Relaxed structures from a DFT study of the aqueous cleavage of the B-O bond of B(OH)2-OSi(OH)3 (a cluster model of borosilicate glass) by water (helped by ethylenediamine); 3 further explicit waters

They can include metastable forms and fragments. Learned potentials proposed many of the starting structures.

The reactants' complex (1 B, 2 C, 21 H, 2 N, 10 O and 1 Si atoms, singlet), relaxed in B3LYP-D4 in a continuum of water:
37
pbc="F F F"
O 2.161 -1.806 1.226
Si 0.975 -1.318 0.194
O -0.516 -1.475 0.892
O 1.162 0.176 -0.347
O 1.023 -2.471 -0.98
B 0.49 -2.797 -2.201
O -0.077 -4.04 -2.39
O 0.497 -1.974 -3.288
O 2.582 0.083 3.172
N -1.242 1.261 -0.957
C -1.79 2.224 0.039
C -2.329 1.556 1.294
N -1.305 0.809 2.039
O 1.694 0.406 -2.889
O 1.806 2.026 1.42
O -2.569 -1.337 -0.959
H 2.369 -1.177 1.961
H -0.828 -0.612 1.351
H -2.378 -1.898 -1.726
H -0.07 -4.573 -1.582
H 0.956 -1.102 -3.156
H 2.373 0.875 2.613
H 3.512 0.186 3.425
H -1.118 1.716 -1.867
H -1.87 0.443 -1.099
H -0.986 2.933 0.283
H -2.604 2.781 -0.444
H -2.783 2.358 1.902
H -3.139 0.859 1.023
H -0.503 1.41 2.245
H -1.686 0.523 2.943
H 1.576 0.371 -1.888
H 2.649 0.36 -3.042
H 1.584 1.356 0.704
H 2.539 2.55 1.066
H -0.289 0.868 -0.677
H -1.865 -1.552 -0.302

The products' complex (1 B, 2 C, 21 H, 2 N, 10 O and 1 Si atoms, singlet), relaxed in B3LYP-D4 in a continuum of water:
37
pbc="F F F"
O -3.075 -0.27 -0.636
Si -1.699 -0.913 0.058
O -2.211 -2.202 0.944
O -0.795 -1.477 -1.195
O -0.901 0.191 0.896
B -1.668 3.06 -0.927
O -1.543 4.353 -1.405
O -0.951 2.68 0.167
O -2.534 2.266 -1.637
N 0.745 0.377 -2.351
C 2.165 0.371 -1.971
C 2.409 0.896 -0.566
N 1.782 0.059 0.495
O 1.422 -2.805 0.059
O -0.032 -3.01 2.46
O -0.077 -0.442 3.334
H -3.821 -0.086 -0.044
H -1.527 -2.614 1.521
H -0.454 -0.148 2.451
H -0.912 4.875 -0.89
H -0.991 1.706 0.436
H -2.696 1.368 -1.272
H 0.728 0.186 0.58
H 0.66 0.144 -3.342
H 0.356 1.317 -2.251
H 2.777 0.994 -2.648
H 2.543 -0.661 -2.052
H 2.02 1.918 -0.451
H 3.491 0.917 -0.377
H 2.175 0.289 1.413
H 1.93 -0.96 0.34
H 1.012 -2.991 0.931
H 0.667 -2.511 -0.493
H 0.018 -2.141 2.937
H -0.033 -3.699 3.141
H -0.205 -0.766 -1.64
H -0.773 -0.267 3.984

An intermediate (1 B, 2 C, 21 H, 2 N, 10 O and 1 Si atoms, singlet), relaxed in B3LYP-D4 in a continuum of water:
37
pbc="F F F"
O 1.317 -1.881 -2.625
Si 1.34 -0.993 -1.253
O 2.188 -1.829 -0.113
O 2.058 0.42 -1.645
O -0.144 -0.651 -0.676
B -1.129 -1.409 0.142
O -1.063 -0.836 1.497
O -0.838 -2.862 0.135
O -0.566 -3.828 -2.369
N -0.745 2.049 -0.359
C -0.21 2.691 0.873
C 1.249 3.098 0.756
N 2.148 1.952 0.569
O 1.51 -0.704 2.287
O -3.442 1.284 -0.114
O -2.487 -1.221 -0.39
H 0.688 -2.648 -2.632
H 2.063 -1.492 0.809
H 2.104 1.064 -0.855
H -1.663 -1.3 2.097
H 0.012 -3.045 0.563
H -0.238 -4.739 -2.334
H -0.726 -3.568 -1.421
H -0.384 1.075 -0.504
H -0.533 2.603 -1.197
H -0.82 3.582 1.072
H -0.361 1.979 1.697
H 1.491 3.673 1.668
H 1.372 3.784 -0.099
H 2.043 1.285 1.34
H 3.118 2.273 0.6
H 0.533 -0.754 2.096
H 1.645 -1.24 3.082
H -1.784 1.936 -0.3
H -4.022 1.491 -0.862
H -2.565 -1.581 -1.285
H -3.16 0.338 -0.253

An intermediate (1 B, 2 C, 21 H, 2 N, 10 O and 1 Si atoms, singlet), relaxed in B3LYP-D4 in a continuum of water:
37
pbc="F F F"
O -1.018 -1.525 0.589
Si -0.021 -1.869 -0.61
O -0.313 -3.375 -1.271
O -0.16 -0.737 -1.815
O 1.549 -1.988 -0.215
B 2.655 -1.393 0.466
O 3.413 -2.328 1.262
O 3.504 -0.658 -0.449
O 2.103 -0.295 1.519
N -2.428 0.698 -1.906
C -2.502 1.949 -1.137
C -2.673 1.718 0.355
N -1.5 1.059 0.988
O 1.937 0.984 -1.997
O 0.124 -1.284 2.888
O 1.161 1.926 0.385
H -1.381 0.015 0.743
H -1.234 -3.553 -1.509
H 1.443 1.736 -0.554
H 2.83 -2.946 1.724
H 4.299 -0.318 -0.015
H 1.381 -0.666 2.129
H 1.753 0.551 1.112
H -1.026 -0.197 -1.811
H -2.452 0.914 -2.905
H -1.58 2.526 -1.319
H -3.348 2.582 -1.457
H -2.822 2.687 0.85
H -3.555 1.092 0.557
H -0.605 1.529 0.743
H -1.583 1.098 2.009
H 1.159 0.371 -2.035
H 2.617 0.438 -1.532
H 0.328 -2.147 3.28
H -0.381 -1.477 2.024
H -3.257 0.125 -1.724
H 1.587 2.759 0.638

A reactant or product on its own (2 C, 16 H, 2 N and 4 O atoms, singlet), relaxed in B3LYP-D4 in a continuum of water:
24
pbc="F F F"
N 1.75 -0.91 -0.337
C 2.03 0.533 -0.38
C 0.783 1.38 -0.162
N -0.179 1.25 -1.27
O -1.43 -1.154 -1.588
O 0.558 -1.597 2.011
O -2.631 1.391 1.519
O -2.031 -1.261 1.109
H 1.154 -1.185 -1.121
H 2.62 -1.434 -0.452
H 2.506 0.834 -1.334
H 2.747 0.765 0.423
H 0.281 1.065 0.767
H 1.103 2.429 -0.021
H -0.955 -0.261 -1.513
H -0.979 1.864 -1.103
H 0.248 1.582 -2.139
H -2.187 -0.993 -2.17
H 1.026 -1.376 1.137
H 0.79 -2.519 2.198
H -2.392 0.439 1.382
H -1.793 1.866 1.421
H -1.885 -1.285 0.133
H -1.133 -1.422 1.488
